Relaxed structures from a DFT study of the gas-phase reaction Hf(CH3)2Cp2 + SiH(OSiH3)3 → HfH(CH3)2Cp + Si(OSiH3)3(cyclo[CHCHCHCHCH]); second reactant: a molecular model of a hydride, surface modeled: silica

They can include metastable forms and fragments. Learned potentials proposed many of the starting structures.

A free molecule (7 C, 12 H and 1 Hf atoms, singlet), relaxed in ωB97X-D3(BJ):
20
pbc="F F F"
Hf 0.346 0.534 -0.369
C 2.096 -0.668 -1.015
H 2.512 -1.314 -0.221
H 2.89 0.057 -1.288
H 1.918 -1.304 -1.899
C 1.084 1.657 1.396
H 1.507 1.014 2.189
H 0.335 2.317 1.87
H 1.908 2.305 1.034
C -1.986 0.313 0.522
H -2.435 1.191 0.987
C -2.059 -0.029 -0.853
H -2.581 0.531 -1.628
C -1.313 -1.221 -1.041
H -1.152 -1.733 -1.991
C -0.782 -1.615 0.212
H -0.154 -2.487 0.395
C -1.2 -0.665 1.181
H -0.95 -0.675 2.242
H 0.018 1.792 -1.722

The products' complex (12 C, 26 H, 1 Hf, 3 O and 4 Si atoms, singlet), relaxed in ωB97X-D3(BJ):
46
pbc="F F F"
Hf -0.326 0.31 1.786
C 1.83 -0.4 1.962
H 2.342 0.177 2.756
H 1.9 -1.46 2.265
H 2.448 -0.291 1.055
C -0.285 2.573 2.053
H -1.18 2.993 2.542
H 0.574 2.81 2.711
H -0.146 3.154 1.123
C -2.268 0.194 3.361
H -3.153 0.795 3.15
C -1.151 0.606 4.133
H -1.024 1.578 4.606
C -0.227 -0.465 4.166
H 0.742 -0.46 4.662
C -0.773 -1.538 3.417
H -0.291 -2.498 3.231
C -2.039 -1.137 2.93
H -2.712 -1.738 2.321
C 0.295 -1.758 -1.691
H -0.168 -2.264 -0.832
C 1.787 -1.804 -1.758
H 2.442 -1.551 -0.923
C 2.161 -2.154 -3.014
H 3.186 -2.227 -3.382
C 0.965 -2.419 -3.813
H 0.97 -2.721 -4.862
C -0.137 -2.234 -3.043
H -1.179 -2.355 -3.345
Si 0.425 0.92 -4.525
H 1.664 0.311 -5.064
H 0.385 2.356 -4.9
H -0.765 0.23 -5.082
O 0.429 0.838 -2.885
Si -0.206 0.041 -1.624
H -1.219 -0.764 0.497
O -1.811 0.276 -1.605
Si -2.734 0.493 -0.251
H -2.053 1.297 0.829
H -3.503 -0.676 0.227
H -3.751 1.485 -0.706
O 0.467 0.855 -0.324
Si 1.753 1.936 -0.503
H 2.269 2.262 0.837
H 1.26 3.153 -1.184
H 2.804 1.271 -1.304
